Relaxed structures from a DFT study of the intrinsic stacking fault on (111) in a random fcc Cu0.917Ag0.083 alloy

They can include metastable forms and reference structures, such as a clean host or a free molecule. Learned potentials proposed many of the starting structures, and made any amorphous part.

The alloy (Ag6Cu66), relaxed in r2SCAN:
72
Lattice="7.699 -4.445 0 0 8.89 0 -1.2832 0.7408 12.5916" pbc="T T T"
Cu 3.86 -0.785 1.043
Cu 0.017 1.472 1.049
Cu 2.521 5.922 1.005
Cu 5.161 5.893 1.022
Cu 6.437 -0.784 1.073
Cu 2.509 1.534 1.111
Ag 5.113 1.501 1.051
Cu 1.259 3.731 1.075
Cu 6.438 3.739 1.08
Cu 3.798 3.773 1.069
Cu 0.029 5.936 1.062
Cu 1.276 8.13 1.113
Cu 6.486 -2.253 3.115
Cu 0.014 -0.005 3.147
Cu 2.57 0.038 3.147
Cu 1.275 2.223 3.148
Cu 5.14 4.371 3.146
Cu -0.021 4.466 3.148
Ag 3.825 6.62 3.146
Cu 5.165 0.041 3.194
Cu 3.814 2.24 3.22
Cu 6.436 2.248 3.214
Cu 2.502 4.386 3.174
Cu 1.223 6.668 3.175
Cu 1.318 0.725 5.178
Cu 0.083 3.03 5.179
Cu 6.397 5.088 5.173
Ag 5.195 -1.495 5.339
Cu 3.84 0.76 5.265
Cu 6.464 0.81 5.275
Cu 2.555 2.942 5.276
Cu 5.117 2.937 5.272
Cu 3.812 5.084 5.302
Cu 1.294 5.216 5.251
Cu 0.009 7.428 5.275
Cu 2.519 7.424 5.298
Ag 0 1.481 7.263
Cu 2.618 1.467 7.337
Cu 6.372 3.644 7.344
Cu 1.318 3.776 7.337
Cu 3.846 -0.738 7.418
Cu 6.465 -0.611 7.403
Cu 5.129 1.473 7.352
Cu 3.829 3.66 7.371
Cu 5.042 5.831 7.399
Cu 2.566 5.938 7.355
Cu 0.026 5.966 7.361
Cu 1.31 8.114 7.35
Cu 2.57 -0.004 9.404
Cu 3.851 2.21 9.447
Cu 6.41 2.189 9.435
Cu 1.368 2.299 9.401
Cu 2.587 4.482 9.434
Cu -0.024 8.782 9.418
Ag 6.417 -2.22 9.515
Cu 5.116 0.043 9.459
Cu 5.104 4.379 9.456
Cu 0.052 4.509 9.464
Cu 1.294 6.677 9.454
Cu 3.8 6.672 9.471
Cu 3.893 0.71 11.501
Ag 1.263 0.77 11.532
Cu 5.153 2.954 11.5
Cu 2.574 3.052 11.492
Cu 1.29 5.207 11.543
Cu 3.857 5.179 11.549
Cu -0.032 7.357 11.535
Cu 2.582 7.366 11.545
Cu 5.106 -1.467 11.606
Cu 6.407 0.743 11.556
Cu 0.007 3.064 11.612
Cu 6.355 5.133 11.613

The alloy (Ag6Cu66), relaxed in r2SCAN:
72
Lattice="7.699 -4.445 0 0 8.89 0 0 -1.4817 12.5928" pbc="T T T"
Cu 6.435 -3.671 1.029
Ag 6.419 0.72 1.042
Cu 5.124 2.987 0.979
Cu 1.334 5.16 1.042
Cu 3.824 5.198 0.994
Cu 2.541 -1.512 1.082
Cu 5.07 -1.522 1.067
Cu 1.27 0.767 1.1
Cu 3.811 0.751 1.089
Cu 0.047 2.934 1.072
Cu 2.6 2.97 1.075
Cu 0.018 7.445 1.061
Cu 6.446 -2.145 3.128
Cu 0.073 -0.016 3.129
Cu 2.566 -0.017 3.144
Ag 5.106 4.427 3.131
Cu 1.271 6.647 3.135
Cu 3.82 -2.197 3.153
Cu 5.097 -0.021 3.208
Cu 1.288 2.238 3.163
Cu 3.816 2.158 3.17
Cu 6.421 2.184 3.196
Cu 0.022 4.447 3.211
Cu 2.507 4.449 3.165
Cu 2.591 -1.5 5.187
Cu 1.374 0.803 5.193
Cu 7.69 2.876 5.195
Ag 6.478 -3.704 5.324
Cu 5.118 -1.467 5.254
Cu 3.845 0.72 5.27
Cu 6.399 0.714 5.266
Cu 5.097 2.877 5.307
Cu 0.048 3.029 5.268
Cu 2.584 2.993 5.254
Cu 1.29 5.203 5.27
Cu 3.798 5.198 5.303
Cu 3.901 -0.752 7.331
Ag 1.287 -0.738 7.287
Cu 6.409 -0.748 7.338
Cu 7.654 1.424 7.339
Cu 2.608 1.552 7.341
Cu 5.124 -2.959 7.409
Cu 5.115 1.445 7.364
Cu 0.044 1.609 7.398
Cu 6.328 3.625 7.399
Cu 1.307 3.741 7.353
Cu 3.848 3.716 7.365
Cu 2.586 5.889 7.354
Cu 3.843 -2.223 9.397
Cu 6.382 -2.173 9.449
Cu 5.132 -0.006 9.433
Cu 7.689 -0.033 9.423
Cu 2.654 0.078 9.42
Cu 6.387 2.166 9.446
Cu 1.345 2.28 9.447
Cu 3.877 2.251 9.446
Cu 1.246 6.554 9.426
Ag 7.69 -4.428 9.532
Cu 2.57 4.45 9.46
Cu 5.076 4.462 9.472
Ag 2.528 -1.475 11.525
Cu 5.134 -1.488 11.489
Cu 6.417 0.744 11.483
Cu 3.889 0.792 11.535
Cu 0.023 2.936 11.484
Cu 2.589 2.966 11.535
Cu 5.142 2.987 11.529
Cu 3.85 5.158 11.54
Cu 6.375 -3.657 11.624
Cu 1.311 0.825 11.618
Cu 7.628 2.918 11.608
Cu 1.242 5.112 11.552

The alloy (Ag6Cu66), relaxed in r2SCAN:
72
Lattice="7.699 -4.445 0 0 8.89 0 1.2832 0.7408 12.5929" pbc="T T T"
Cu 5.068 -1.479 1.002
Ag 6.425 0.759 1.025
Cu 2.579 2.96 1.05
Cu 5.127 3.032 1.043
Cu 1.337 5.162 1.033
Cu 3.831 5.17 0.997
Cu 6.429 5.173 1.019
Cu 7.704 -1.528 1.074
Cu 1.272 0.748 1.099
Cu 3.815 0.78 1.094
Cu 7.747 2.998 1.058
Cu 2.564 7.367 1.093
Cu 7.745 -3.015 3.12
Cu 3.817 -0.689 3.141
Cu 6.456 3.642 3.145
Cu 1.295 3.715 3.094
Cu 3.832 3.671 3.126
Cu 6.402 -0.692 3.161
Cu 2.549 1.493 3.163
Cu 5.111 1.516 3.179
Cu 7.732 1.48 3.193
Cu 2.528 5.911 3.155
Ag 5.138 5.926 3.16
Cu 1.295 8.12 3.151
Cu 1.28 0.646 5.198
Cu 3.879 0.731 5.198
Cu 2.63 3.017 5.19
Cu 2.578 7.409 5.25
Ag 7.717 -1.501 5.268
Cu 5.089 -1.447 5.308
Cu 6.4 0.788 5.256
Cu 7.694 2.945 5.258
Cu 5.127 2.969 5.253
Cu 6.406 5.102 5.307
Cu 1.315 5.24 5.26
Cu 3.831 5.192 5.306
Ag 2.573 1.48 7.296
Cu 5.184 1.478 7.337
Cu 7.693 1.479 7.342
Cu 1.241 8.091 7.341
Cu 7.616 -3.031 7.389
Cu 3.866 -0.784 7.354
Cu 6.41 -0.732 7.398
Cu 6.4 3.672 7.362
Cu 1.309 3.818 7.374
Cu 3.886 3.762 7.356
Cu 5.131 5.936 7.362
Cu 2.576 5.958 7.362
Cu 2.533 -0.114 9.433
Cu 5.126 -0.004 9.394
Cu 7.666 0.048 9.441
Cu 6.416 2.221 9.437
Cu 3.939 2.297 9.437
Cu 7.67 4.393 9.439
Cu 2.62 4.498 9.444
Cu 5.158 4.47 9.446
Cu 1.27 6.638 9.433
Cu 6.358 -2.209 9.461
Ag 1.273 2.24 9.526
Cu 3.849 6.667 9.455
Cu 5.129 -1.525 11.532
Ag 3.825 0.741 11.538
Cu 6.425 0.738 11.479
Cu 7.699 2.984 11.486
Cu 1.305 5.151 11.487
Cu 3.868 5.181 11.53
Cu 6.424 5.204 11.525
Cu 7.656 -1.449 11.614
Cu 1.223 0.695 11.602
Cu 2.584 3.036 11.622
Cu 5.183 3.018 11.555
Cu 2.53 7.332 11.554

The alloy (Ag6Cu66), relaxed in r2SCAN:
72
Lattice="7.699 -4.445 0 0 8.89 0 -1.2832 0.7408 12.5916" pbc="T T T"
Cu 6.438 -3.714 1.004
Cu 5.065 -1.468 0.983
Ag 6.417 0.771 1.02
Cu 1.323 5.151 1.047
Cu 3.808 5.159 0.967
Cu 1.272 0.749 1.104
Cu 3.814 0.779 1.104
Cu -0.001 2.921 1.072
Cu 2.56 2.957 1.066
Cu 5.117 3.041 1.057
Cu 0.051 7.449 1.065
Cu 2.566 7.365 1.105
Cu 6.425 -0.678 3.149
Cu 0.06 1.455 3.128
Cu 1.258 3.701 3.143
Cu 3.792 3.651 3.142
Cu 6.443 3.655 3.136
Cu 2.495 5.908 3.149
Ag 5.083 5.899 3.083
Cu 1.305 -0.748 3.158
Cu 3.828 -0.687 3.159
Cu 2.563 1.479 3.16
Cu 5.108 1.518 3.187
Cu 0.021 5.949 3.184
Cu 5.088 0.062 5.247
Cu 3.853 2.229 5.249
Cu 6.42 2.205 5.25
Cu 1.371 2.256 5.207
Cu 2.582 4.458 5.234
Cu 0.018 8.805 5.198
Ag 6.407 -2.19 5.262
Cu 2.549 0.016 5.256
Cu 5.114 4.364 5.271
Cu 0.046 4.501 5.255
Cu 1.282 6.662 5.25
Cu 3.756 6.694 5.271
Cu 3.881 -0.752 7.337
Cu 2.668 1.475 7.339
Cu 5.141 1.503 7.343
Cu 3.831 3.692 7.347
Cu 6.39 3.655 7.341
Cu 1.314 3.755 7.339
Cu 1.343 8.065 7.338
Cu 6.414 -0.622 7.366
Ag 0.097 1.425 7.373
Cu 0.009 5.949 7.352
Cu 2.556 5.91 7.353
Cu 5.036 5.88 7.361
Cu 2.565 -0.005 9.377
Cu 5.092 0.047 9.426
Cu 3.86 2.234 9.44
Cu 6.407 2.187 9.437
Cu 5.11 4.399 9.427
Cu 0.05 4.49 9.436
Cu 2.595 4.471 9.446
Cu 3.79 6.685 9.441
Ag 6.405 -2.207 9.516
Cu 1.393 2.31 9.466
Cu 1.284 6.654 9.454
Cu -0.026 8.75 9.461
Ag 1.267 0.736 11.546
Cu 3.861 0.744 11.466
Cu 6.433 0.702 11.482
Cu 5.137 2.993 11.485
Cu 1.292 5.171 11.524
Cu 3.862 5.205 11.515
Cu 2.563 7.363 11.516
Cu 5.088 -1.448 11.599
Cu 0.014 3.029 11.62
Cu 2.62 3.022 11.572
Cu 6.363 5.14 11.596
Cu -0.033 7.322 11.569

The alloy (Ag6Cu66), relaxed in r2SCAN:
72
Lattice="7.699 -4.445 0 0 8.89 0 0 -1.4817 12.5963" pbc="T T T"
Cu 6.435 -3.719 1.002
Cu 5.077 -1.479 0.988
Ag 6.416 0.766 1.04
Cu 1.327 5.163 1.042
Cu 3.816 5.16 0.985
Cu 2.57 -1.525 1.093
Cu 1.27 0.749 1.088
Cu 3.813 0.776 1.089
Cu 0.002 2.922 1.065
Cu 2.561 2.96 1.054
Cu 5.108 3.032 1.053
Cu 0.05 7.444 1.056
Ag 5.107 -2.99 3.109
Cu 1.304 -0.746 3.139
Cu 3.846 -0.695 3.134
Cu 0.067 1.459 3.117
Cu 2.566 1.485 3.14
Cu 3.796 3.649 3.147
Cu 6.436 3.644 3.123
Cu 1.267 3.718 3.127
Cu 6.442 -0.691 3.17
Cu 5.102 1.508 3.196
Cu 2.51 5.921 3.152
Cu 0.03 5.954 3.192
Cu 7.687 -4.533 5.166
Cu 2.599 -0.007 5.177
Cu 5.116 0.033 5.245
Cu 6.403 2.2 5.242
Cu 1.367 2.296 5.169
Cu 2.583 4.471 5.226
Cu 3.796 -2.201 5.278
Ag 6.472 -2.22 5.31
Cu 3.843 2.212 5.261
Cu 5.104 4.354 5.27
Cu 0.049 4.513 5.252
Cu 1.3 6.685 5.252
Cu 3.909 0.749 7.335
Cu 6.42 0.725 7.334
Ag 1.284 0.774 7.263
Cu 7.667 2.888 7.296
Cu 2.615 3.03 7.336
Cu 1.304 5.19 7.329
Cu 3.844 5.193 7.328
Cu 6.324 -3.751 7.373
Cu 2.578 -1.506 7.351
Cu 5.103 -1.455 7.387
Cu 5.134 2.942 7.354
Cu 0.026 3.052 7.416
Cu 3.867 -2.251 9.4
Cu 6.398 -2.19 9.429
Cu 2.656 0.03 9.432
Cu 5.136 0.003 9.447
Cu 3.848 2.229 9.439
Cu 6.374 2.17 9.428
Cu 5.066 4.434 9.449
Cu 2.559 4.452 9.447
Cu 1.274 6.591 9.393
Ag 7.698 -4.468 9.508
Cu 7.691 0.009 9.457
Cu 1.325 2.291 9.476
Ag 2.545 -1.493 11.539
Cu 5.15 -1.486 11.48
Cu 6.408 0.766 11.502
Cu 0.012 2.935 11.501
Cu 2.578 2.958 11.537
Cu 5.136 2.972 11.523
Cu 3.852 5.135 11.53
Cu 6.378 -3.68 11.597
Cu 1.294 0.806 11.612
Cu 3.887 0.793 11.561
Cu 7.641 2.907 11.595
Cu 1.249 5.113 11.558

The alloy (Ag6Cu66), relaxed in r2SCAN:
72
Lattice="7.699 -4.445 0 0 8.89 0 1.2832 0.7408 12.5947" pbc="T T T"
Cu 5.083 -1.479 0.98
Ag 6.423 0.774 1.044
Cu 2.548 2.951 1.035
Cu 7.75 3.014 1.045
Cu 3.795 5.159 0.999
Cu 6.438 5.176 0.994
Cu 7.713 -1.518 1.053
Cu 1.277 0.756 1.079
Cu 3.823 0.776 1.103
Cu 5.097 3.023 1.072
Cu 1.324 5.174 1.052
Cu 2.576 7.367 1.102
Cu 7.765 -2.985 3.108
Cu 3.851 -0.698 3.138
Cu 2.566 1.483 3.137
Cu 3.786 3.647 3.149
Cu 6.434 3.643 3.118
Cu 1.268 3.718 3.122
Ag 5.106 5.897 3.103
Cu 1.303 8.147 3.132
Cu 6.445 -0.696 3.167
Cu 5.106 1.505 3.208
Cu 7.728 1.516 3.194
Cu 2.508 5.925 3.165
Cu 2.6 -0.015 5.17
Cu 7.747 0.07 5.243
Cu 1.363 2.288 5.166
Cu 7.68 4.351 5.156
Cu 2.575 4.47 5.233
Ag 6.468 -2.232 5.311
Cu 5.121 0.024 5.251
Cu 3.837 2.202 5.262
Cu 6.405 2.204 5.253
Cu 5.093 4.349 5.263
Cu 1.292 6.691 5.261
Cu 3.8 6.681 5.283
Ag 1.276 0.738 7.25
Cu 3.898 0.721 7.328
Cu 6.418 0.738 7.323
Cu 5.11 2.929 7.339
Cu 7.663 2.912 7.339
Cu 2.597 3.023 7.327
Cu 1.305 5.221 7.332
Cu 3.842 5.183 7.334
Cu 2.589 7.37 7.341
Cu 5.125 -1.483 7.403
Cu 7.737 -1.348 7.369
Cu 6.317 5.09 7.362
Cu 3.834 -0.77 9.401
Cu 6.372 -0.678 9.445
Cu 2.618 1.518 9.402
Cu 5.156 1.495 9.386
Cu 7.712 1.48 9.417
Cu 6.388 3.647 9.439
Cu 3.858 3.699 9.443
Cu 1.32 3.76 9.431
Cu 2.571 5.919 9.43
Cu 5.057 5.905 9.446
Ag 7.66 -2.94 9.477
Cu 1.319 8.091 9.461
Cu 5.158 -1.55 11.517
Ag 3.866 0.722 11.549
Cu 6.46 0.762 11.478
Cu 2.533 2.997 11.534
Cu 7.701 3.013 11.495
Cu 1.309 5.184 11.497
Cu 3.833 5.162 11.534
Cu 7.702 -1.424 11.587
Cu 1.269 0.734 11.578
Cu 5.158 3.001 11.557
Cu 6.38 5.167 11.588
Cu 2.551 7.344 11.558

The alloy (Ag6Cu66), relaxed in r2SCAN:
72
Lattice="7.6986 -4.4448 0 0 8.8896 0 -1.2831 0.7408 12.5944" pbc="T T T"
Cu 1.309 -0.677 1.05
Cu -0.03 1.474 1.016
Cu 2.588 1.461 1.018
Cu 1.333 3.669 0.996
Cu 3.864 3.705 1.049
Cu 5.129 -2.955 1.069
Cu 6.403 -0.798 1.064
Cu 3.85 -0.75 1.062
Cu 5.075 1.459 1.097
Cu 6.382 3.778 1.113
Ag 0.051 5.912 1.131
Cu 2.646 5.946 1.051
Cu 2.611 -0.028 3.142
Cu 5.134 -0.015 3.142
Cu 3.9 2.233 3.141
Cu 2.608 4.498 3.088
Cu -0.043 8.834 3.15
Cu 6.353 -2.252 3.172
Cu 3.856 -2.21 3.172
Ag 1.276 2.218 3.158
Cu 6.386 2.225 3.226
Cu -0.082 4.412 3.203
Cu 5.116 4.445 3.168
Cu 1.335 6.747 3.199
Cu 1.218 0.643 5.221
Cu 3.88 0.73 5.177
Cu 2.647 2.977 5.221
Cu 3.909 5.221 5.238
Cu 5.143 -1.474 5.257
Cu 2.611 -1.428 5.29
Cu 6.369 0.722 5.264
Cu -0.041 2.899 5.339
Cu 5.129 2.967 5.263
Ag 1.296 5.177 5.272
Cu 6.4 5.169 5.252
Cu -0.055 7.418 5.279
Cu 5.134 -2.937 7.333
Ag 2.505 1.432 7.275
Cu 5.187 1.463 7.3
Cu 3.856 3.791 7.299
Cu 3.891 -0.772 7.362
Cu 6.423 -0.74 7.369
Cu -0.088 1.447 7.375
Cu 1.26 3.712 7.436
Cu 6.389 3.695 7.356
Cu -0.021 5.914 7.399
Cu 2.6 5.953 7.409
Cu 1.227 8.061 7.363
Cu 6.404 -2.202 9.449
Cu 5.155 -0.035 9.444
Ag 3.831 2.219 9.425
Cu 6.491 2.214 9.42
Cu 5.157 4.541 9.395
Cu -0.007 8.885 9.446
Cu 3.86 -2.21 9.457
Cu 2.531 -0.086 9.48
Cu 1.191 2.219 9.492
Cu 0.003 4.443 9.469
Cu 2.549 4.494 9.469
Cu 1.294 6.65 9.46
Cu 6.466 -3.639 11.537
Cu 5.131 -1.483 11.542
Cu 1.306 0.747 11.541
Cu 6.431 0.686 11.51
Cu -0.011 2.968 11.549
Cu 3.821 5.253 11.548
Cu 0.097 7.437 11.519
Cu 2.586 -1.481 11.558
Cu 3.838 0.678 11.597
Cu 2.487 2.999 11.581
Ag 5.15 3.024 11.563
Cu 1.279 5.207 11.552

The alloy (Ag6Cu66), relaxed in r2SCAN:
72
Lattice="7.6986 -4.4448 0 0 8.8896 0 0 -1.4816 12.5933" pbc="T T T"
Cu 6.415 -3.703 1.041
Cu 7.642 -1.517 1.031
Cu 2.612 -1.443 0.99
Cu 1.272 0.787 0.997
Cu 3.882 0.766 1.007
Ag 1.259 5.201 1.017
Cu 3.899 5.177 1.042
Cu 5.12 -1.5 1.064
Cu 6.356 0.699 1.12
Cu 2.588 2.935 1.071
Cu 5.132 3.002 1.107
Cu 0.045 7.521 1.143
Cu 3.852 -2.269 3.136
Cu 6.392 -2.234 3.137
Cu 1.208 2.266 3.098
Cu 3.923 2.253 3.117
Cu 7.627 -4.421 3.194
Ag 2.547 0.02 3.155
Cu 5.173 -0.015 3.159
Cu 7.672 -0.024 3.206
Cu 6.429 2.216 3.164
Cu 2.588 4.465 3.156
Cu 5.13 4.458 3.176
Cu 1.241 6.637 3.207
Cu 2.508 -1.56 5.243
Cu 5.145 -1.506 5.188
Cu 7.643 -1.513 5.242
Cu 3.928 0.741 5.242
Cu 5.194 2.988 5.247
Cu 6.407 -3.699 5.271
Cu 1.229 0.685 5.331
Cu 6.415 0.738 5.26
Ag 2.565 2.938 5.252
Cu 7.679 2.955 5.268
Cu 1.228 5.191 5.27
Cu 3.871 5.227 5.275
Ag 3.799 -0.788 7.31
Cu 6.471 -0.763 7.297
Cu 5.151 1.56 7.31
Cu 5.161 -3.005 7.36
Cu 1.201 -0.763 7.375
Cu 0.003 1.481 7.361
Cu 2.543 1.488 7.424
Cu 7.677 1.475 7.353
Cu 1.259 3.69 7.379
Cu 3.881 3.722 7.389
Cu 6.419 3.725 7.35
Cu 2.513 5.84 7.353
Cu 6.431 -2.27 9.43
Cu 1.283 2.223 9.45
Cu 6.458 2.305 9.417
Cu 0.082 4.441 9.411
Cu 2.581 4.424 9.436
Cu 1.288 6.677 9.432
Cu 7.697 -4.42 9.455
Cu 3.818 -2.314 9.49
Cu 2.486 0.015 9.503
Ag 5.141 0.001 9.463
Cu 3.843 2.264 9.45
Cu 5.143 4.443 9.456
Cu 6.411 -3.721 11.539
Cu 2.591 -1.452 11.533
Cu 7.686 -1.549 11.474
Cu 2.591 2.96 11.496
Cu 5.128 2.996 11.536
Cu 1.382 5.243 11.473
Cu 0.054 7.483 11.53
Cu 5.122 -1.568 11.588
Cu 1.282 0.778 11.559
Cu 3.797 0.78 11.594
Ag 6.495 0.764 11.633
Cu 3.866 5.157 11.551

The alloy (Ag6Cu66), relaxed in r2SCAN:
72
Lattice="7.6986 -4.4448 0 0 8.8896 0 1.2831 0.7408 12.5976" pbc="T T T"
Cu 1.271 0.746 0.986
Cu 3.882 0.735 1
Cu 2.571 2.967 0.998
Ag 1.257 5.214 1.01
Cu 3.889 5.196 1.031
Cu 6.411 5.171 1.022
Cu 2.606 7.484 1.048
Cu 5.139 -1.505 1.05
Cu 7.673 -1.539 1.051
Cu 6.359 0.68 1.115
Cu 5.102 2.975 1.11
Cu 7.714 3.061 1.127
Cu 7.649 -2.976 3.134
Ag 2.557 1.477 3.133
Cu 3.846 3.745 3.097
Cu 5.162 5.934 3.098
Cu 2.563 5.972 3.133
Cu 3.897 -0.796 3.151
Cu 6.432 -0.762 3.154
Cu 5.174 1.463 3.153
Cu 7.669 1.509 3.188
Cu 1.254 3.741 3.195
Cu 6.398 3.719 3.161
Cu 1.254 8.114 3.167
Cu 3.823 0.674 5.235
Cu 6.449 0.708 5.209
Cu 5.146 2.93 5.18
Cu 1.245 5.188 5.247
Cu 6.467 5.206 5.24
Cu 7.718 -1.492 5.255
Cu 5.178 -1.438 5.268
Cu 1.244 0.719 5.299
Cu 2.553 2.926 5.324
Cu 7.676 2.961 5.26
Ag 3.861 5.197 5.264
Cu 2.512 7.445 5.253
Cu 3.801 -0.821 7.347
Ag 5.085 1.445 7.306
Cu 7.76 1.461 7.308
Cu 6.419 3.782 7.295
Cu 7.695 -2.943 7.356
Cu 6.452 -0.781 7.363
Cu 2.485 1.462 7.369
Cu 1.29 3.706 7.353
Cu 3.826 3.72 7.422
Cu 2.546 5.925 7.39
Cu 5.168 5.954 7.403
Cu 1.258 8.137 7.362
Cu 2.57 0.009 9.428
Cu 7.716 -0.049 9.434
Cu 1.277 2.245 9.447
Cu 2.563 4.444 9.448
Cu 5.124 4.487 9.448
Cu 7.733 4.526 9.418
Cu 1.366 6.662 9.426
Cu 3.864 6.654 9.444
Cu 6.423 -2.22 9.469
Cu 5.101 -0.088 9.486
Cu 3.767 2.237 9.496
Ag 6.426 2.226 9.457
Cu 7.695 -1.504 11.547
Cu 1.328 0.807 11.521
Cu 3.872 0.764 11.533
Cu 2.555 2.984 11.55
Cu 1.27 5.107 11.487
Cu 3.867 5.185 11.488
Cu 6.398 5.215 11.542
Cu 2.662 7.476 11.488
Cu 5.14 -1.499 11.566
Cu 6.405 0.652 11.583
Cu 5.077 2.99 11.584
Ag 7.765 2.978 11.636

The alloy (Ag6Cu66), relaxed in r2SCAN:
72
Lattice="7.6986 -4.4448 0 0 8.8896 0 -1.2831 0.7408 12.5839" pbc="T T T"
Cu 2.61 -1.401 1.045
Cu 3.886 0.742 1.019
Cu 1.276 0.753 1.009
Cu -0.038 2.903 1.039
Cu 2.574 2.971 1.006
Ag 1.261 5.226 1.004
Cu 3.89 5.194 1.032
Cu 6.4 5.165 1.037
Cu 5.136 -1.518 1.068
Cu 6.364 0.675 1.131
Cu 5.108 2.971 1.116
Cu 0.016 7.505 1.138
Cu 3.899 -0.771 3.138
Cu -0.074 1.45 3.124
Cu 1.191 3.713 3.12
Cu 3.893 3.759 3.101
Cu 5.128 5.917 3.146
Cu 2.595 5.986 3.131
Cu 6.405 -0.766 3.163
Ag 2.571 1.499 3.165
Cu 5.199 1.476 3.169
Cu 6.414 3.703 3.172
Cu -0.011 5.938 3.204
Cu 1.269 8.115 3.157
Cu 3.874 -2.203 5.246
Cu 6.371 -2.221 5.24
Cu 2.571 -0.096 5.229
Cu 5.114 -0.005 5.247
Cu 1.123 2.219 5.223
Cu 3.986 2.225 5.243
Ag 2.548 4.413 5.24
Cu 5.203 4.459 5.247
Cu 0.014 0 5.25
Cu 6.452 2.24 5.26
Cu -0.089 4.452 5.256
Cu 1.262 6.69 5.253
Cu 5.117 -2.949 7.343
Cu 6.403 -0.754 7.345
Ag 2.519 1.476 7.271
Cu 5.224 1.451 7.317
Cu 0.02 5.913 7.336
Cu 3.868 -0.78 7.361
Cu -0.096 1.473 7.351
Cu 1.214 3.734 7.4
Cu 6.418 3.697 7.351
Cu 3.916 3.769 7.36
Cu 2.569 5.957 7.383
Cu 1.238 8.095 7.353
Cu 6.406 -2.204 9.445
Cu 5.144 -0.06 9.435
Cu 0.007 0.021 9.427
Cu 6.507 2.217 9.407
Cu -0.013 4.448 9.434
Cu 2.552 4.477 9.433
Cu 5.18 4.521 9.429
Cu 1.295 6.655 9.432
Cu 2.532 -0.085 9.48
Cu 1.2 2.241 9.482
Ag 3.856 2.204 9.465
Cu 3.849 6.658 9.456
Cu 6.464 -3.637 11.53
Cu 5.123 -1.512 11.539
Cu 6.402 0.66 11.474
Cu 1.309 0.771 11.529
Cu -0.009 2.984 11.54
Cu 1.3 5.183 11.471
Cu 3.831 5.207 11.53
Cu 0.098 7.481 11.471
Cu 3.839 0.644 11.592
Cu 2.511 2.989 11.579
Ag 5.204 2.971 11.632
Cu 2.574 7.387 11.554

The alloy (Ag6Cu66), relaxed in r2SCAN:
72
Lattice="7.6986 -4.4448 0 0 8.8896 0 0 -1.4816 12.5921" pbc="T T T"
Cu 6.401 -3.722 1.045
Cu 7.667 -1.547 1.039
Cu 2.605 -1.403 1.038
Cu 1.271 0.745 0.996
Cu 3.886 0.742 0.999
Cu 2.574 2.97 0.992
Ag 1.257 5.22 1.019
Cu 3.888 5.202 1.03
Cu 5.135 -1.517 1.057
Cu 6.361 0.675 1.119
Cu 5.102 2.976 1.104
Cu 0.005 7.497 1.135
Cu 5.132 -2.961 3.149
Cu 7.639 -2.991 3.137
Cu 1.258 -0.777 3.149
Cu 3.895 -0.763 3.125
Cu 6.414 -0.767 3.143
Ag 2.568 1.495 3.138
Cu 1.197 3.703 3.138
Cu 3.886 3.769 3.091
Cu 2.592 6 3.131
Cu 5.19 1.489 3.15
Cu 7.675 1.491 3.213
Cu 6.404 3.708 3.171
Cu 7.691 -4.448 5.235
Cu 3.879 -2.171 5.237
Cu 6.425 -2.228 5.228
Cu 2.522 -0.068 5.218
Cu 5.158 -0.007 5.179
Cu 7.641 -0.011 5.249
Cu 3.933 2.257 5.213
Ag 2.559 4.453 5.231
Cu 5.189 4.475 5.244
Cu 1.233 2.176 5.3
Cu 6.417 2.238 5.264
Cu 1.237 6.7 5.256
Cu 6.421 -3.71 7.335
Cu 5.164 -1.553 7.286
Cu 2.543 -1.542 7.345
Cu 7.685 -1.477 7.346
Cu 1.208 0.726 7.348
Ag 3.81 0.754 7.285
Cu 6.478 0.766 7.306
Cu 5.153 3.022 7.345
Cu 0.001 7.422 7.341
Cu 2.52 3 7.394
Cu 1.261 5.208 7.378
Cu 3.879 5.194 7.378
Cu 7.688 -4.449 9.447
Cu 3.81 -2.281 9.449
Cu 6.442 -2.3 9.433
Cu 1.293 2.197 9.428
Cu 6.439 2.28 9.413
Cu 0.089 4.413 9.42
Cu 2.581 4.448 9.438
Cu 1.269 6.674 9.442
Ag 5.144 -0.052 9.454
Cu 2.484 -0.02 9.472
Cu 3.844 2.281 9.473
Cu 5.136 4.446 9.456
Cu 6.41 -3.739 11.548
Cu 7.691 -1.57 11.482
Cu 2.591 -1.462 11.529
Cu 1.277 0.75 11.538
Cu 2.576 2.966 11.487
Cu 5.117 2.99 11.545
Cu 1.373 5.25 11.49
Cu 3.855 5.17 11.55
Cu 0.038 7.465 11.537
Cu 5.124 -1.587 11.588
Ag 6.477 0.743 11.628
Cu 3.792 0.762 11.568
